Relaxed structures: amorphous SiO2/HfO2 with an oxide layer of 50% Ba and 50% Ge

Each slab has the added oxide between SiO2 below and HfO2 above. Learned potentials melted, quenched and relaxed it. DFT then relaxed only its middle, for up to 12 steps.

A slab (Ba4Ge4Hf24O108Si24), relaxed in r2SCAN:
164
Lattice="10.5 0 0 0 10.5 0 0 0 29" pbc="T T F"
O 4.412 6.795 5.05
O 7.144 5.593 5.151
O 6.762 8.245 5.189
O 9.366 8.758 5.198
O 7.743 0.365 5.383
O 1.712 7.989 5.38
O 9.973 4.476 5.632
O 1.966 5.513 5.585
Si 6.051 6.814 5.564
Si 2.872 6.86 5.77
Si 7.913 9.271 5.778
O 7.751 3.126 5.928
Si 8.308 4.665 5.954
Si 0.274 8.526 6.017
O 5.55 1.588 6.059
Si 7.18 1.645 6.258
Si 0.908 4.649 6.491
O 0.64 10.018 6.509
O 3.124 0.401 6.61
O 1.903 3.441 7.014
Si 4.538 0.977 7.177
O 5.881 6.712 7.176
O 10.245 7.582 7.217
O 3.268 7.054 7.348
O 8.402 5.485 7.351
O 7.734 9.245 7.427
Si 1.796 0.036 7.48
O 4.245 4.676 7.552
O 7.498 1.3 7.836
O 0.429 5.288 7.924
Si 4.544 6.226 7.934
Si 3.195 3.532 8.026
Si 9.655 6.299 8.002
O 5.365 10.351 8.027
O 4.045 2.17 8.135
O 1.057 1.199 8.374
Si 6.973 10.341 8.385
O 2.264 9.379 8.525
O 2.71 3.994 9.498
O 9.183 6.605 9.472
O 4.706 6.793 9.463
Si 0.598 1.173 9.903
O 7.342 10.02 9.917
O 9.739 0.361 10.21
O 0.518 2.724 10.399
Ba 1.944 8.252 10.564
O 1.741 0.439 10.829
Si 1.799 3.674 10.777
O 6.903 6.987 10.941
Si 8.516 6.966 10.886
Si 5.29 7.188 10.939
Si 8.62 9.955 10.942
O 9.15 8.438 11.115
O 1.182 5.103 11.29
O 4.888 8.74 11.431
O 4.416 6.168 11.846
O 2.677 2.852 11.88
O 9.138 5.89 11.909
O 5.797 0.765 11.96
Ge 2.187 1.215 12.341
O 8.668 2.367 12.292
Si 0.084 5.399 12.463
O 8.21 10.34 12.462
Si 4.951 9.987 12.567
Ge 7.276 1.331 12.755
O 3.466 0.169 12.912
O 0.704 1.507 13.219
O 10.364 4.048 13.311
O 2.976 7.694 13.335
Si 9.909 2.485 13.368
Si 4.028 6.43 13.428
O 0.613 6.535 13.445
O 0.806 9.175 13.393
O 5.485 6.777 14.03
Si 1.468 7.885 13.999
O 5.589 9.511 13.977
O 6.685 2.116 14.16
O 3.202 5.284 14.151
O 9.38 2.127 14.854
Ge 5.7 8.084 15.192
O 4.368 3.373 15.476
Ge 7.754 2.398 15.626
Si 3.291 4.502 15.623
O 1.371 7.725 15.61
Ba 9.655 9.805 15.666
Ba 10.085 5.384 15.843
Ba 4.65 1.037 15.996
O 1.786 3.99 16.04
O 7.207 8.008 16.001
O 4.193 8.154 16.018
O 7.684 4.03 16.128
O 7.408 0.827 16.272
O 3.45 5.621 16.869
Hf 2.71 7.575 17.272
O 0.583 9.862 17.825
O 8.692 6.048 17.852
O 3.174 9.61 17.885
O 3.259 2.296 17.971
O 6.011 2.42 18.035
O 8.523 2.444 18.037
O 1.061 6.003 17.968
O 8.507 9.457 17.978
O 0.759 2.431 18.083
O 6.149 5.959 18.059
O 5.968 9.544 18.063
Hf 2.025 4.088 18.18
Hf 7.406 4.25 18.277
Hf 7.335 7.739 18.254
Hf 7.364 0.699 18.436
Hf 2.007 0.709 18.498
O 3.632 7.458 19.091
Hf 4.677 2.443 19.529
O 3.599 4.33 19.455
Hf 10.102 6.101 19.497
Hf 4.598 9.417 19.49
Hf 9.973 9.429 19.512
Hf 9.89 2.505 19.566
Hf 4.859 5.921 19.582
O 8.848 4.315 19.691
O 8.756 7.704 19.72
O 8.823 0.7 19.83
O 3.544 0.668 19.868
O 0.86 4.235 19.936
O 6.041 0.737 20.017
O 6.108 4.176 19.986
O 6.04 7.746 19.979
O 0.764 7.795 19.997
O 0.812 0.7 20.071
O 10.168 2.48 21.65
O 10.167 5.979 21.65
O 10.166 9.48 21.65
O 4.914 2.482 21.674
O 4.913 5.981 21.673
O 4.913 9.48 21.674
O 2.196 2.474 21.859
O 7.441 2.483 21.858
O 2.195 5.976 21.857
O 7.44 5.98 21.858
O 2.196 9.476 21.86
O 7.438 9.481 21.86
Hf 1.081 0.725 22.138
Hf 1.081 4.225 22.135
Hf 1.081 7.726 22.135
Hf 6.326 0.732 22.155
Hf 6.326 4.231 22.156
Hf 6.326 7.73 22.155
Hf 8.918 2.48 23.238
Hf 8.918 5.979 23.237
Hf 8.917 9.479 23.238
Hf 3.661 2.474 23.257
Hf 3.66 5.975 23.255
Hf 3.661 9.475 23.257
O 4.956 0.729 23.63
O 10.209 0.73 23.605
O 4.957 4.229 23.631
O 10.212 4.227 23.606
O 4.957 7.726 23.63
O 10.21 7.73 23.605
O 2.513 0.725 23.678
O 7.77 0.733 23.673
O 2.513 4.225 23.673
O 7.772 4.232 23.674
O 2.513 7.724 23.673
O 7.771 7.729 23.672

A slab (Ba4Ge4Hf24O108Si24), relaxed in r2SCAN:
164
Lattice="10.5 0 0 0 10.5 0 0 0 29" pbc="T T F"
O 4.008 6.889 5.029
O 0.987 2.714 5.167
O 1.86 5.415 5.155
O 1.375 8.033 5.213
O 0.278 0.039 5.359
O 5.607 4.732 5.399
O 6.736 7.254 5.414
Si 2.464 6.873 5.626
O 9.162 8.438 5.567
Si 5.41 6.345 5.723
O 5.872 1.86 5.75
Si 0.933 4.253 5.788
O 9.908 4.815 5.894
Si 0.179 8.973 5.866
Si 1.073 1.298 6.019
O 6.916 9.828 6.012
O 2.594 0.757 6.24
Si 6.163 3.413 6.216
O 7.766 3.491 6.235
Si 7.649 8.38 6.205
Si 6.219 0.589 6.747
Si 8.824 4.387 7.035
O 2.664 7.051 7.246
O 1.383 4.031 7.318
O 5.21 6.527 7.322
O 4.829 0.07 7.443
O 0.527 1.597 7.548
O 0.377 8.959 7.464
Si 3.307 0.58 7.695
O 5.564 3.476 7.717
O 8.032 5.595 7.714
O 7.77 8.082 7.815
O 7.292 1.156 7.859
Si 3.836 6.4 8.173
O 3.392 2.081 8.317
Si 0.557 3.048 8.297
O 9.531 3.603 8.275
O 3.46 4.846 8.295
Si 4.21 3.451 8.581
O 2.446 10.055 8.657
Si 7.876 6.819 8.801
Si 1.021 9.335 8.895
Si 7.264 1.116 9.5
O 9.307 6.63 9.527
O 4.04 7.063 9.6
O 1.325 2.874 9.726
O 1.165 7.924 9.681
O 5.689 1.1 9.943
O 7.841 2.57 9.926
O 6.644 7.102 9.863
O 0.156 10.316 9.862
O 4.049 3.469 10.239
O 8.019 10.441 10.367
Si 10.498 7.126 10.489
Si 5.218 7.675 10.559
O 4.766 9.289 10.582
Si 2.626 2.71 10.719
Si 4.7 0.362 10.991
O 3.223 1.18 11.015
O 0.792 5.891 11.174
Ge 9.545 9.92 11.174
Si 8.099 2.977 11.456
O 9.754 8.184 11.467
O 8.335 4.547 11.77
O 2.146 3.616 12.004
O 5.066 7.143 12.042
O 9.379 2.267 12.082
O 6.672 2.608 12.199
O 5.221 0.434 12.527
Si 1.399 5.067 12.453
Ba 4.921 4.745 12.773
O 9.907 10.393 12.787
Si 6.145 1.53 13.334
Si 8.928 4.789 13.303
O 2.519 5.82 13.302
O 0.062 4.798 13.359
O 8.149 6.198 13.553
Ba 3.222 8.382 13.725
Hf 9.298 1.434 13.911
O 7.403 0.834 14.036
O 5.193 2.416 14.284
O 8.516 3.601 14.355
O 6.046 8.07 14.793
Ge 7.379 6.966 14.918
O 0.194 1.406 15.258
O 8.694 7.887 15.593
O 6.67 5.57 15.747
O 2.361 9.875 15.947
O 5.155 10.325 16.003
O 1.017 7.162 16.062
O 3.805 7.723 16.234
Hf 5.021 1.74 16.267
O 3.023 2.173 16.256
O 9.615 5.218 16.295
Ge 5.289 8.63 16.342
Ba 1.673 4.44 16.425
O 6.996 2.467 16.486
Hf 7.856 4.172 16.463
Ge 9.846 6.946 16.517
Hf 1.472 0.944 16.766
Hf 2.089 8.348 17.261
O 0.316 2.405 17.797
O 6.028 8.377 17.859
O 0.59 9.654 17.861
O 9.498 7.349 18.143
O 5.133 2.112 18.179
O 7.721 4.66 18.487
O 4.206 5.379 18.595
O 2.449 1.083 18.849
O 0.928 5.409 18.766
O 2.508 7.598 19.019
O 8.075 9.757 19.274
Ba 7.622 1.91 19.548
Hf 9.921 9.126 19.456
Hf 0.887 2.275 19.645
Hf 5.977 5.499 19.56
Hf 9.446 5.718 19.601
Hf 4.018 1.956 19.733
Hf 2.65 5.742 19.749
Hf 6.404 8.761 19.764
O 2.539 3.478 19.907
O 7.552 6.906 19.858
O 5.337 0.221 20.221
O 10.466 0.45 20.221
O 5.446 3.694 20.316
O 10.062 3.764 20.255
O 5.113 7.214 20.309
O 10.379 7.337 20.361
O 3.746 2.017 21.906
O 8.996 2.02 21.894
O 3.746 5.516 21.906
O 9 5.522 21.891
O 3.742 9.024 21.906
O 8.996 9.031 21.892
O 1.028 2.021 22.097
O 6.274 2.018 22.1
O 1.028 5.519 22.093
O 6.274 5.521 22.092
O 1.025 9.023 22.099
O 6.272 9.021 22.093
Hf 5.157 0.27 22.389
Hf 10.412 0.273 22.379
Hf 5.161 3.769 22.386
Hf 10.413 3.769 22.377
Hf 5.16 7.27 22.386
Hf 10.415 7.27 22.375
Hf 2.498 2.018 23.492
Hf 7.752 2.019 23.482
Hf 2.497 5.516 23.49
Hf 7.75 5.521 23.476
Hf 2.496 9.02 23.492
Hf 7.749 9.022 23.478
O 9.045 3.772 23.847
O 9.047 7.274 23.844
O 1.35 0.271 23.913
O 3.793 0.269 23.867
O 6.604 0.268 23.911
O 9.045 0.273 23.855
O 1.35 3.77 23.913
O 3.794 3.766 23.862
O 6.605 3.774 23.907
O 1.352 7.268 23.907
O 3.795 7.269 23.862
O 6.606 7.272 23.906

A slab (Ba4Ge4Hf24O108Si24), relaxed in r2SCAN:
164
Lattice="10.5 0 0 0 10.5 0 0 0 29" pbc="T T F"
O 7.545 0.778 5.032
O 10.329 0.141 5.148
O 1.851 8.677 5.26
O 4.796 1.503 5.376
O 2.276 0.732 5.526
O 6.737 3.185 5.544
O 2.401 5.958 5.478
Si 8.825 0.057 5.761
Si 6.364 1.635 5.789
O 4.416 7.71 5.761
O 8.548 8.969 5.756
Si 2.773 7.508 5.913
Si 1.202 10.078 5.853
O 2.776 3.269 6.036
O 6.147 5.694 5.956
Si 3.366 1.736 6.143
Si 2.027 4.667 6.446
O 0.393 4.509 6.492
Si 6.69 4.343 6.657
O 9.346 6.672 6.697
Si 5.548 6.995 6.718
Si 8.456 7.984 7.021
O 8.212 4.478 7.199
O 6.854 7.806 7.23
O 8.913 0.657 7.293
Si 9.656 5.201 7.308
O 6.475 1.238 7.372
O 0.888 9.844 7.444
O 2.497 7.604 7.513
O 3.584 1.217 7.659
O 5.593 3.934 7.799
O 2.55 5.073 7.934
O 4.798 6.534 8.078
O 9.142 8.653 8.326
Si 7.773 1.135 8.355
Si 3.217 6.475 8.424
Si 0.05 9.358 8.746
O 10.115 5.268 8.855
O 7.676 2.573 9.106
Si 4.053 1.118 9.209
Si 6.175 3.311 9.178
O 7.402 10.437 9.401
O 10.229 0.211 9.627
O 1.03 8.446 9.613
O 5.117 2.236 9.67
O 4.772 10.193 9.672
O 3.066 6.349 10.051
O 2.809 1.339 10.195
O 6.299 4.552 10.178
Si 6.227 10.003 10.425
Si 9.961 5.572 10.454
O 9.7 7.151 10.859
O 6.298 8.487 11.044
O 8.752 4.735 11.079
Si 0.522 8.085 11.109
Si 10.331 0.574 11.216
O 2.776 3.92 11.158
O 0.784 5.16 11.226
Si 2.374 5.603 11.396
O 0.823 1.806 11.533
Si 2.41 2.368 11.453
Si 7.223 4.534 11.493
O 6.294 0.526 11.698
O 8.877 1.026 11.735
O 0.168 9.539 11.832
O 1.685 7.367 11.898
O 7.131 3.053 12.144
Si 7.46 1.474 12.344
O 6.7 5.75 12.431
Ge 6.537 7.557 12.547
Ba 3.281 9.832 12.593
O 3.174 1.891 12.772
O 3.169 5.704 12.912
O 4.964 7.615 13.405
O 7.839 7.913 13.587
O 7.448 1.186 13.923
O 1.267 0.09 13.971
Si 3.585 6.871 14.041
O 2.559 8.034 14.369
Ba 0.036 8.492 14.592
Ba 3.675 3.473 14.734
O 1.003 2.94 14.916
O 6.157 3.679 14.882
Ge 7.278 2.418 15.158
O 8.775 3.374 15.174
Ba 7.418 5.836 15.155
Ge 1.232 1.172 15.264
O 3.898 6.081 15.459
Ge 10.313 3.841 15.841
O 10.117 5.608 15.863
O 10.324 0.694 16.191
O 2.721 1.145 16.232
O 6.864 1.48 16.525
O 2.586 4.284 17.42
Hf 3.451 6.075 17.506
O 0.082 3.705 17.572
O 5.307 7.362 17.689
O 1.424 6.693 17.841
O 8.4 7.079 17.794
O 8.158 4.622 17.893
O 5.119 4.813 17.939
O 1.469 9.534 17.883
O 8.461 9.735 17.896
Hf 10.06 5.823 18.038
O 4.99 10.227 18.05
Hf 10.253 0.335 18.149
Hf 3.033 0.471 18.127
Hf 6.925 0.608 18.257
Hf 6.697 6.056 18.435
O 8.843 1.634 18.746
O 1.252 1.528 18.786
O 3.592 2.204 18.944
Hf 1.704 3.473 19.023
O 6.514 2.265 19.323
O 3.368 7.321 19.279
Hf 8.378 3.39 19.446
Hf 1.522 8.212 19.421
Hf 4.995 8.602 19.384
Hf 4.923 3.533 19.49
Hf 8.516 8.441 19.476
O 10.187 7.219 19.594
O 10.246 4.479 19.805
O 6.725 7.389 19.868
O 10.218 9.735 19.913
O 3.182 9.777 19.889
O 6.788 9.862 19.93
O 3.195 4.596 19.966
O 6.73 4.684 19.995
O 1.478 3.4 21.581
O 4.979 3.399 21.578
O 8.481 3.401 21.576
O 4.98 8.649 21.573
O 1.471 8.651 21.573
O 8.49 8.651 21.573
O 1.478 0.678 21.768
O 4.979 0.675 21.769
O 8.481 0.678 21.765
O 1.476 5.926 21.769
O 4.977 5.924 21.77
O 8.478 5.927 21.765
Hf 3.225 4.81 22.063
Hf 6.729 4.811 22.06
Hf 10.226 4.809 22.061
Hf 3.226 10.064 22.056
Hf 6.731 10.062 22.055
Hf 10.229 10.059 22.058
Hf 1.478 2.144 23.163
Hf 4.979 2.147 23.16
Hf 8.481 2.145 23.158
Hf 1.475 7.398 23.157
Hf 4.978 7.397 23.157
Hf 8.48 7.397 23.156
O 3.228 3.44 23.536
O 6.73 3.439 23.531
O 10.224 3.437 23.535
O 3.224 8.69 23.525
O 6.731 8.69 23.525
O 10.229 8.689 23.536
O 3.228 0.998 23.584
O 6.73 0.998 23.583
O 10.228 0.994 23.586
O 6.729 6.249 23.584
O 10.226 6.245 23.585
O 3.227 6.251 23.585

A slab (Ba4Ge4Hf24O108Si24), relaxed in r2SCAN:
164
Lattice="10.5 0 0 0 10.5 0 0 0 29" pbc="T T F"
O 6.318 6.711 5.033
O 3.939 5.173 5.056
O 8.316 8.392 5.211
O 1.421 1.264 5.287
O 9.181 1.003 5.353
O 1.202 4.577 5.351
O 3.978 0.631 5.487
O 8.992 4.563 5.549
O 5.67 9.144 5.519
O 0.269 9.429 5.487
O 10.44 6.802 5.559
O 6.534 1.057 5.711
Si 5.37 5.598 5.724
Si 6.825 8.054 5.794
Si 0.126 0.5 5.87
O 6.305 4.277 5.881
Si 2.709 4.539 5.943
Si 9.786 8.22 5.918
Si 10.389 5.257 6.032
Si 5.329 0.082 6.162
Si 2.78 1.459 6.156
O 3.137 3.019 6.24
Si 7.97 1.132 6.434
Si 7.769 4.099 6.539
O 8.038 2.604 7.069
O 4.993 6.322 7.125
O 2.613 5.385 7.328
O 7.034 8.044 7.423
O 0.086 0.824 7.482
O 9.595 8.329 7.533
O 8.042 10.459 7.546
O 2.591 0.856 7.657
O 10.423 5.112 7.666
O 5.168 0.045 7.785
O 7.86 4.992 7.889
Si 8.206 8.943 8.111
Si 3.793 6.082 8.168
O 3.553 7.95 8.257
Si 1.27 0.757 8.584
Si 4.636 9.116 8.717
Si 9.235 4.966 8.758
O 9.175 3.409 9.32
O 5.746 8.067 9.41
O 1.284 2.042 9.597
O 1.036 9.98 9.569
O 4.233 5.84 9.715
O 8.232 9.019 9.677
O 9.395 5.963 9.96
O 4.411 9.981 10.124
O 7.97 1.176 10.325
Si 5.365 6.891 10.449
Si 8.569 2.692 10.616
Si 8.163 10.155 10.827
O 6.605 6.044 10.97
Si 0.955 2.203 11.231
Ba 4.24 2.331 11.175
O 7.275 3.485 11.215
Si 0.73 9.762 11.217
Si 5.194 9.441 11.488
O 9.88 2.488 11.562
O 6.823 9.616 11.609
O 9.575 9.915 11.557
O 4.761 7.839 11.687
O 1.168 8.341 11.749
O 1.324 0.696 11.827
O 1.961 3.316 11.771
Si 6.556 4.738 12.049
Ba 9.191 6.978 12.164
O 4.985 4.456 12.257
O 4.67 0.034 12.546
Ba 2.463 5.785 12.648
O 7.427 5.128 13.318
O 6.668 1.583 13.761
O 0.165 5.401 13.799
Si 5.364 0.718 13.926
O 4.115 1.749 14.289
O 10.316 9.865 14.368
O 9.835 2.583 14.466
O 5.431 9.939 14.908
Ge 10.31 1.004 14.998
Ge 0.213 4.147 14.953
O 1.882 3.711 15.196
Ba 7.186 3.554 15.303
O 2.462 8.634 15.358
O 1.474 0.914 15.682
Hf 3.063 2.249 15.818
Hf 0.733 9.193 16.056
Hf 4.142 9.187 16.168
O 9.515 0.424 16.515
O 9.811 4.368 16.463
O 4.292 3.551 16.75
O 5.014 7.522 16.72
O 3.986 0.7 17.035
O 10.401 7.663 17.04
O 6.559 4.758 18.035
O 0.917 9.879 18.012
O 3.266 8.889 18.085
O 8.712 2.461 18.206
O 0.784 2.348 18.252
Ge 4.921 3.964 18.334
O 1.205 5.443 18.289
Hf 9.917 0.778 18.42
O 5.739 2.195 18.45
Hf 10.087 4.179 18.428
O 5.747 9.606 18.366
Hf 4.669 7.561 18.627
Si 9.88 7.564 18.558
Ge 4.801 0.651 18.654
O 4.206 5.622 18.708
O 9.066 6.152 18.806
O 8.769 8.754 18.785
O 3.411 3.508 19.415
Hf 1.992 9.232 19.613
O 3.308 0.564 19.657
Hf 7.377 2.37 19.748
Hf 2.409 5.475 19.744
Hf 7.31 5.521 19.73
Hf 1.986 2.182 19.843
O 0.45 7.762 19.838
Hf 7.219 9.443 19.795
O 8.426 0.578 19.854
O 6.293 7.471 20.034
O 8.593 4.035 20.075
O 3.087 7.445 20.054
O 0.728 0.501 20.251
O 5.93 0.576 20.295
O 0.881 3.95 20.3
O 5.963 4 20.302
O 1.885 2.243 21.888
O 7.136 2.243 21.89
O 7.136 5.748 21.89
O 1.886 5.752 21.886
O 1.887 9.25 21.887
O 7.136 9.249 21.89
O 4.608 2.253 22.084
O 9.858 2.254 22.083
O 4.609 5.752 22.084
O 9.857 5.752 22.082
O 4.608 9.251 22.083
O 9.86 9.251 22.083
Hf 0.474 0.502 22.371
Hf 5.724 0.502 22.373
Hf 0.472 4.004 22.373
Hf 5.723 4.003 22.376
Hf 0.474 7.502 22.371
Hf 5.723 7.503 22.373
Hf 3.138 2.249 23.472
Hf 8.388 2.25 23.474
Hf 3.137 5.751 23.472
Hf 8.389 5.751 23.474
Hf 3.138 9.251 23.472
Hf 8.39 9.25 23.473
O 1.845 0.502 23.844
O 7.096 0.502 23.846
O 1.845 4.003 23.842
O 7.095 4.001 23.848
O 1.844 7.503 23.844
O 7.095 7.505 23.846
O 4.285 0.501 23.896
O 9.537 0.501 23.896
O 4.286 4.001 23.9
O 9.536 4.003 23.9
O 4.286 7.501 23.898
O 9.537 7.5 23.898

A slab (Ba4Ge4Hf24O108Si24), relaxed in r2SCAN:
164
Lattice="10.5 0 0 0 10.5 0 0 0 30" pbc="T T F"
O 1.486 5.811 5.42
O 1.448 0.438 5.714
O 2.027 2.975 5.676
O 0.643 8.482 5.777
O 9.312 0.175 6.095
O 3.98 1.221 6.091
Si 1.259 4.335 6.133
O 10.128 4.132 6.173
O 6.756 0.891 6.257
Si 1.515 7.2 6.329
O 5.111 9.277 6.338
Si 0.287 9.986 6.336
Si 2.407 1.551 6.41
O 3.102 7.544 6.543
Si 5.26 0.381 6.662
Si 8.188 0.898 7.069
Si 4.492 8.036 7.221
O 7.865 5.227 7.35
O 8.543 2.497 7.396
Si 9.067 4.085 7.428
O 5.612 6.841 7.417
O 1.867 4.511 7.636
O 0.76 6.857 7.735
O 2.063 1.444 8.04
O 0.387 9.993 7.959
Si 6.961 6.324 8.215
O 5.217 0.581 8.263
O 8.077 10.421 8.414
Si 0.943 5.465 8.556
O 7.754 7.709 8.648
O 10.018 4.666 8.679
O 4.125 8.691 8.678
Si 0.948 0.635 8.96
O 10.361 1.766 9.445
Si 7.716 9.174 9.357
Si 4.861 9.972 9.371
O 6.607 5.404 9.53
O 2.001 5.831 9.729
O 6.22 9.33 9.964
O 8.295 3.416 10.294
O 1.411 10.43 10.321
Si 9.649 2.605 10.668
O 8.561 9.489 10.734
O 3.955 10.269 10.653
Si 7.088 4.455 10.821
O 10.128 6.351 10.939
Si 2.656 6.498 11.061
O 2.187 8.138 11.227
Si 2.544 9.712 11.198
O 5.95 3.356 11.337
O 4.204 6.496 11.266
O 0.208 3.628 11.364
O 6.719 0.861 11.84
O 9.267 1.422 11.758
Si 0.278 5.203 11.803
Si 8.202 0.181 11.87
O 7.415 5.439 12.015
O 1.815 5.688 12.219
Si 5.854 2.169 12.442
O 4.27 1.696 12.543
Ba 6.039 7.315 12.525
Ba 10.29 8.092 12.704
O 2.447 10.238 12.748
O 8.446 9.884 13.235
O 10.09 5.363 13.284
Si 3.409 0.793 13.553
O 6.302 2.461 13.959
O 2.466 1.768 14.457
O 4.469 10.451 14.482
Si 10.08 5.071 14.837
Ba 8.194 1.188 15.022
O 8.571 4.547 15.125
O 0.653 3.913 15.206
O 5.223 7.775 15.412
O 10.331 6.526 15.547
Ge 1.464 2.473 15.717
Ge 4.926 9.46 15.88
O 0.134 1.35 16.136
O 6.06 5.21 16.103
Ba 4.979 2.594 16.35
Si 7.61 4.715 16.412
O 6.423 10.142 16.488
O 8.739 8.739 16.633
Ge 5.107 6.604 16.788
O 2.536 2.681 17.016
O 7.569 3.198 17.007
Ge 9.624 7.295 17.007
O 3.703 9.617 17.037
O 3.477 6.153 17.064
O 8.263 5.997 17.233
O 1.034 9.576 17.273
Si 0.18 0.391 17.477
O 5.93 7.314 18.2
Hf 7.476 9.616 18.232
O 9.227 0.402 18.256
O 0.294 7.104 18.296
O 6.687 1.028 18.731
O 1.051 1.152 18.651
Hf 2.577 9.77 18.692
O 1.196 4.362 18.77
O 3.731 1.022 18.91
O 3.716 4.284 18.878
O 6.388 4.471 18.883
Hf 2.447 5.985 18.898
O 3.2 7.918 19.085
O 8.468 7.974 19.079
Hf 2.403 2.716 19.204
Hf 7.577 2.805 19.158
O 8.905 4.412 19.161
Hf 7.62 6.108 19.325
O 6.125 9.415 19.839
O 0.979 9.527 20.1
Hf 5.175 0.812 20.307
Hf 4.847 7.879 20.323
Hf 10.201 7.926 20.293
Hf 10.28 0.807 20.425
Hf 5.019 4.401 20.409
Hf 10.46 4.51 20.39
O 1.016 6.271 20.507
O 6.171 2.646 20.608
O 8.873 2.308 20.674
O 0.944 2.641 20.655
O 3.653 6.052 20.721
O 6.16 6.275 20.675
O 3.799 9.701 20.811
O 3.682 2.673 20.855
O 8.98 6.188 20.871
O 9.044 9.725 20.867
O 4.864 0.884 22.479
O 10.111 0.894 22.467
O 4.868 4.387 22.477
O 10.113 4.391 22.471
O 4.869 7.879 22.482
O 10.116 7.888 22.472
O 2.337 0.879 22.663
O 7.584 0.894 22.671
O 2.338 4.379 22.665
O 7.586 4.396 22.676
O 2.342 7.878 22.67
O 7.586 7.891 22.674
Hf 3.454 2.631 22.956
Hf 8.7 2.643 22.956
Hf 3.456 6.127 22.96
Hf 8.701 6.143 22.96
Hf 3.454 9.63 22.962
Hf 8.699 9.643 22.954
Hf 0.864 0.882 24.051
Hf 6.116 0.889 24.065
Hf 0.865 4.379 24.055
Hf 6.115 4.389 24.067
Hf 0.866 7.88 24.056
Hf 6.117 7.886 24.069
O 4.821 2.639 24.434
O 10.072 2.639 24.427
O 4.818 6.131 24.442
O 10.07 6.137 24.433
O 4.818 9.636 24.44
O 10.069 9.643 24.425
O 2.013 2.628 24.478
O 7.264 2.64 24.487
O 2.011 6.127 24.479
O 7.263 6.143 24.493
O 2.009 9.629 24.479
O 7.261 9.64 24.484

A slab (Ba4Ge4Hf24O108Si24), relaxed in r2SCAN:
164
Lattice="10.5 0 0 0 10.5 0 0 0 29" pbc="T T F"
O 3.78 10.468 5.004
O 1.109 0.936 5.083
O 9.047 0.356 5.294
O 6.567 9.819 5.263
O 8.426 7.992 5.421
Si 2.573 0.771 5.764
Si 8.095 9.594 5.795
Si 10.237 1.318 5.918
O 10.096 2.97 5.928
O 6.473 6.124 5.92
Si 5.128 10.182 5.928
O 3.135 2.263 6.102
O 8.878 5.301 6.167
Si 7.968 6.648 6.277
O 5.051 3.951 6.448
O 5.435 1.147 6.61
O 4.681 8.892 6.813
Si 4.541 2.48 6.898
Si 9.962 4.317 6.89
Si 5.628 5.337 7.071
O 0.673 5.413 7.17
O 2.347 10.496 7.199
O 8.275 9.634 7.408
O 10.433 0.871 7.473
O 2.32 7.533 7.588
O 4.578 6.407 7.678
O 7.896 7.128 7.846
Si 3.906 7.888 7.827
Si 0.96 6.769 8.064
O 10.276 7.886 8.051
Si 1.273 0.52 8.304
O 9.624 3.639 8.337
O 6.603 4.826 8.269
Si 8.754 8.41 8.36
O 4.354 2.448 8.505
O 1.791 1.931 8.878
O 4.143 8.551 9.284
Si 3.125 2.489 9.63
O 1.158 6.177 9.59
O 1.072 10.037 9.573
Si 7.096 4.686 9.778
O 8.399 8.903 9.836
Si 9.316 4.033 9.855
O 2.724 4.06 9.936
O 8.519 5.49 9.984
O 7.873 3.229 10.133
Si 1.495 4.899 10.559
O 0.143 3.951 10.713
O 5.925 4.82 10.842
O 3.627 1.658 10.855
Si 3.995 8.257 10.862
O 4.054 6.65 11.044
Si 1.186 9.599 11.146
Ba 6.001 1.434 11.309
O 10.477 8.491 11.344
O 2.631 8.914 11.402
Si 8.913 8.914 11.369
O 5.343 8.824 11.639
Si 4.996 5.633 11.879
O 8.773 10.417 12.015
O 1.749 5.325 12.084
O 0.834 0.268 12.233
O 7.884 7.977 12.184
O 4.188 4.552 12.729
Si 6.363 8.089 12.719
O 5.931 6.525 12.872
Si 9.955 0.216 13.169
Si 2.751 5.056 13.366
O 5.316 0.979 13.549
O 9.689 1.629 13.9
O 3.047 6.58 13.851
O 6.259 8.818 14.144
O 10.033 9.374 14.057
O 8.278 3.986 14.235
O 2.102 4.092 14.423
O 3.489 9.34 14.453
Ge 5.058 10.113 14.496
Si 8.814 2.654 14.934
Ba 10.469 5.463 14.982
Ge 3.128 7.756 15.167
O 7.58 1.697 15.47
O 1.432 7.88 15.528
Ba 6.622 5.648 15.638
Ba 1.802 1.834 15.746
Ge 10.453 8.875 15.77
O 5.124 0.322 16.135
O 9.87 3.146 16.082
O 9.438 7.492 16.141
Ge 6.044 1.882 16.249
O 5.189 3.383 16.193
O 4.388 7.164 16.176
O 10.388 0.001 16.359
O 8.445 5.313 17.829
O 0.474 5.347 17.931
O 6.002 1.696 18.016
O 3.417 1.85 17.96
O 3.249 5.314 17.991
O 5.75 5.428 18.028
O 3.245 8.917 17.971
O 8.639 1.811 18.116
O 0.677 1.919 18.085
O 0.521 8.712 18.051
O 5.749 8.831 18.131
O 8.541 8.929 18.126
Hf 9.729 3.578 18.281
Hf 4.441 3.707 18.321
Hf 4.41 7.142 18.327
Hf 9.645 7.097 18.304
Hf 4.488 0.01 18.4
Hf 9.74 0.097 18.385
Hf 1.804 5.349 19.512
Hf 7.108 5.351 19.546
Hf 1.851 8.833 19.544
Hf 7.249 1.835 19.645
Hf 1.958 1.863 19.596
Hf 7.129 8.854 19.593
O 3.014 0.094 19.811
O 2.995 3.612 19.792
O 8.267 3.644 19.77
O 2.955 7.101 19.753
O 8.22 7.052 19.759
O 8.257 0.104 19.925
O 5.708 3.58 19.935
O 0.492 0.075 19.993
O 5.711 0.132 20.026
O 0.45 3.639 19.981
O 0.428 7.043 19.989
O 5.689 7.071 20.019
O 1.594 1.843 21.682
O 6.847 1.844 21.688
O 1.597 5.339 21.681
O 6.846 5.345 21.689
O 1.596 8.84 21.682
O 6.85 8.84 21.687
O 4.322 1.846 21.884
O 9.567 1.844 21.876
O 4.32 5.347 21.883
O 9.569 5.347 21.875
O 4.319 8.848 21.884
O 9.571 8.844 21.876
Hf 0.184 0.096 22.164
Hf 5.435 0.096 22.176
Hf 0.184 3.595 22.162
Hf 5.436 3.598 22.173
Hf 0.186 7.095 22.163
Hf 5.434 7.098 22.175
Hf 2.848 1.845 23.269
Hf 8.101 1.843 23.27
Hf 2.848 5.343 23.269
Hf 8.103 5.345 23.27
Hf 2.846 8.844 23.27
Hf 8.103 8.842 23.27
O 1.555 0.095 23.637
O 6.809 0.094 23.645
O 1.554 3.596 23.637
O 6.808 3.598 23.645
O 1.554 7.095 23.637
O 6.808 7.1 23.645
O 3.995 0.096 23.699
O 9.251 0.094 23.692
O 3.996 3.595 23.697
O 9.249 3.595 23.689
O 3.994 7.095 23.698
O 9.251 7.093 23.693
